Relaxed structures: P63/mmc Ti2InN(0001) on P-4m2 Si3Ge(112) [diamond structure (110)]

10 cells of Ti2InN(0001) on 2 of Si3Ge(112), with [1-100] along [1-10]; the film is strained by +3.0% and +1.2% in the plane and −1.3% along its normal. The learned potential PET-MAD placed the film on the substrate, for up to three pairs of terminations. DFT then relaxed up to 6 Å on each side of the interface, with the rest of the substrate held and the rest of the film rigid, and the same atoms of each slab alone.

The interface (24 Ge, 8 H, 20 In, 20 N, 72 Si and 40 Ti atoms), relaxed in r2SCAN+rVV10:
184
Lattice="5.4703 0 0 0 15.5087 0 0 0 50.4" pbc="T T F"
H 3.58 1.839 7.199
H 0.528 3.796 7.184
H 3.625 5.804 7.169
H 0.485 7.722 7.211
H 3.58 9.593 7.199
H 0.528 11.55 7.184
H 3.625 13.559 7.169
H 0.485 15.477 7.211
Si 2.723 1.865 8.425
Si 1.407 3.798 8.392
Ge 2.717 5.775 8.409
Si 1.353 7.719 8.428
Si 2.723 9.62 8.425
Si 1.407 11.552 8.392
Ge 2.717 13.53 8.409
Si 1.353 15.473 8.428
Si 4.115 1.853 10.312
Ge 0.006 3.818 10.321
Si 4.096 5.774 10.348
Si 5.467 7.686 10.34
Si 4.115 9.607 10.312
Ge 0.006 11.573 10.321
Si 4.096 13.529 10.348
Si 5.467 15.441 10.34
Si 1.374 7.663 12.245
Si 1.374 15.418 12.245
Ge 2.735 1.874 12.264
Si 1.366 3.836 12.287
Si 2.737 5.747 12.269
Ge 2.735 9.629 12.264
Si 1.366 11.59 12.287
Si 2.737 13.502 12.269
Si 4.103 1.885 14.22
Si 0 3.805 14.201
Si 4.103 5.724 14.182
Ge 0 7.682 14.201
Si 4.103 9.64 14.22
Si 0 11.559 14.201
Si 4.103 13.478 14.182
Ge 0 15.436 14.201
Si 2.735 1.875 16.139
Si 1.368 3.794 16.12
Ge 2.735 5.752 16.139
Si 2.735 9.629 16.139
Si 1.368 11.549 16.12
Ge 2.735 13.507 16.139
Si 1.368 7.71 16.159
Si 1.368 15.465 16.159
Si 4.103 1.865 18.059
Ge 0 3.823 18.078
Si 4.103 5.781 18.097
Si 0 7.7 18.078
Si 4.103 9.619 18.059
Ge 0 11.577 18.078
Si 4.103 13.535 18.097
Si 0 15.454 18.078
Ge 2.735 1.893 20.016
Si 1.368 3.851 20.036
Si 2.735 5.77 20.016
Si 1.368 7.69 19.997
Ge 2.735 9.648 20.016
Si 1.368 11.606 20.036
Si 2.735 13.525 20.016
Si 1.368 15.444 19.997
Si 4.103 5.76 21.936
Si 4.103 13.514 21.936
Si 4.103 1.922 21.974
Si 0 3.841 21.955
Ge 0 7.718 21.955
Si 4.103 9.676 21.974
Si 0 11.595 21.955
Ge 0 15.472 21.955
Si 2.735 1.911 23.894
Si 1.368 3.831 23.874
Ge 2.735 5.789 23.894
Si 1.368 7.746 23.913
Si 2.735 9.666 23.894
Si 1.368 11.585 23.874
Ge 2.735 13.543 23.894
Si 1.368 15.501 23.913
Si 4.116 1.892 25.808
Ge 0.018 3.843 25.812
Si 4.148 5.801 25.812
Si 5.461 7.731 25.8
Si 4.073 9.639 25.816
Ge 5.43 11.578 25.815
Si 4.075 13.554 25.892
Si 5.468 15.482 25.858
Si 1.43 7.671 27.644
Si 1.462 3.909 27.697
Si 2.849 5.801 27.747
Si 1.342 0.006 27.814
Ge 2.8 1.936 27.801
Ge 2.716 9.666 27.793
Si 1.228 11.591 27.821
Si 2.594 13.502 27.754
Si 0.32 4.001 29.698
Ge 0.346 7.651 29.711
Si 4.082 2.251 29.822
Si 4.075 5.784 29.777
Si 3.966 9.407 29.822
Ge 0.296 0.256 29.935
Si 0.028 11.678 29.869
Si 3.321 13.037 29.903
Ti 1.808 5.756 31.735
Ti 1.826 2.606 31.773
Ti 4.481 4.165 31.814
Ti 4.488 7.388 31.824
Ti 1.853 8.917 31.815
Ti 4.707 13.544 31.833
Ti 4.565 10.52 31.943
Ti 1.844 12.02 31.876
Ti 1.867 15.017 31.913
Ti 4.544 1.045 31.986
N 5.45 5.771 32.849
N 0.001 2.643 32.918
N 2.666 4.213 32.856
N 2.675 7.331 32.865
N 0.01 8.9 32.916
N 2.738 10.459 32.947
N 2.719 1.098 32.95
N 2.788 13.504 33.002
N 0.063 15.067 33.048
N 0.024 11.997 33.05
Ti 0.887 4.225 33.933
Ti 3.608 5.774 33.926
Ti 0.889 7.314 33.938
Ti 0.942 1.137 34.025
Ti 3.605 2.695 33.978
Ti 3.624 8.866 33.981
Ti 0.94 10.41 34.013
Ti 3.66 15.065 34.04
Ti 3.649 11.987 34.054
Ti 0.933 13.522 34.067
In 4.57 1.118 36.367
In 1.834 2.669 36.367
In 4.57 4.22 36.367
In 1.834 5.771 36.367
In 4.57 7.322 36.367
In 1.834 8.873 36.367
In 4.57 10.424 36.367
In 1.834 11.974 36.367
In 4.57 13.525 36.367
In 1.834 15.076 36.367
Ti 0.922 1.113 38.707
Ti 3.657 2.664 38.707
Ti 0.922 4.215 38.707
Ti 3.657 5.766 38.707
Ti 0.922 7.317 38.707
Ti 3.657 8.867 38.707
Ti 0.922 10.418 38.707
Ti 3.657 11.969 38.707
Ti 0.922 13.52 38.707
Ti 3.657 15.071 38.707
N 2.743 1.113 39.774
N 0.008 2.664 39.774
N 2.743 4.215 39.774
N 0.008 5.765 39.774
N 2.743 7.316 39.774
N 0.008 8.867 39.774
N 2.743 10.418 39.774
N 0.008 11.969 39.774
N 2.743 13.52 39.774
N 0.008 15.071 39.774
Ti 4.563 1.111 40.848
Ti 1.828 2.661 40.848
Ti 4.563 4.212 40.848
Ti 1.828 5.763 40.848
Ti 4.563 7.314 40.848
Ti 1.828 8.865 40.848
Ti 4.563 10.416 40.848
Ti 1.828 11.967 40.848
Ti 4.563 13.518 40.848
Ti 1.828 15.068 40.848
In 0.906 1.1 43.285
In 3.641 2.651 43.285
In 0.906 4.202 43.285
In 3.641 5.753 43.285
In 0.906 7.304 43.285
In 3.641 8.855 43.285
In 0.906 10.405 43.285
In 3.641 11.956 43.285
In 0.906 13.507 43.285
In 3.641 15.058 43.285

The strained slab of P63/mmc Ti2InN(0001) alone (20 In, 20 N and 40 Ti atoms), relaxed in r2SCAN+rVV10:
80
Lattice="5.4703 0 0 0 15.5087 0 0 0 25.6" pbc="T T F"
Ti 4.551 1.122 7.054
Ti 1.816 2.672 7.054
Ti 4.551 4.223 7.053
Ti 1.816 5.774 7.054
Ti 4.551 7.325 7.054
Ti 1.816 8.876 7.054
Ti 4.551 10.426 7.054
Ti 1.816 11.978 7.053
Ti 4.552 13.529 7.054
Ti 1.816 15.079 7.053
N 2.727 1.122 8.119
N 5.463 2.672 8.119
N 2.727 4.223 8.119
N 5.462 5.774 8.119
N 2.727 7.325 8.119
N 5.463 8.876 8.119
N 2.727 10.427 8.119
N 5.462 11.978 8.119
N 2.727 13.529 8.119
N 5.462 15.08 8.119
Ti 0.905 1.122 9.202
Ti 3.64 2.673 9.202
Ti 0.905 4.223 9.202
Ti 3.64 5.774 9.202
Ti 0.905 7.325 9.202
Ti 3.64 8.876 9.202
Ti 0.905 10.427 9.202
Ti 3.64 11.978 9.202
Ti 0.905 13.529 9.202
Ti 3.64 15.079 9.202
In 4.555 1.123 11.572
In 1.82 2.674 11.572
In 4.555 4.225 11.572
In 1.82 5.776 11.572
In 4.555 7.327 11.572
In 1.82 8.877 11.572
In 4.555 10.428 11.572
In 1.82 11.979 11.572
In 4.555 13.53 11.572
In 1.82 15.081 11.572
Ti 0.907 1.118 13.912
Ti 3.642 2.669 13.912
Ti 0.907 4.22 13.912
Ti 3.642 5.77 13.912
Ti 0.907 7.321 13.912
Ti 3.642 8.872 13.912
Ti 0.907 10.423 13.912
Ti 3.642 11.974 13.912
Ti 0.907 13.525 13.912
Ti 3.642 15.076 13.912
N 2.728 1.118 14.979
N 5.463 2.669 14.979
N 2.728 4.219 14.979
N 5.463 5.77 14.979
N 2.728 7.321 14.979
N 5.463 8.872 14.979
N 2.728 10.423 14.979
N 5.463 11.974 14.979
N 2.728 13.525 14.979
N 5.463 15.075 14.979
Ti 4.548 1.115 16.053
Ti 1.813 2.666 16.053
Ti 4.548 4.217 16.053
Ti 1.813 5.768 16.053
Ti 4.548 7.319 16.053
Ti 1.813 8.87 16.053
Ti 4.548 10.421 16.053
Ti 1.813 11.971 16.053
Ti 4.548 13.522 16.053
Ti 1.813 15.073 16.053
In 0.891 1.105 18.491
In 3.626 2.656 18.491
In 0.891 4.207 18.491
In 3.626 5.758 18.491
In 0.891 7.309 18.491
In 3.626 8.86 18.491
In 0.891 10.41 18.491
In 3.626 11.961 18.491
In 0.891 13.512 18.491
In 3.626 15.063 18.491
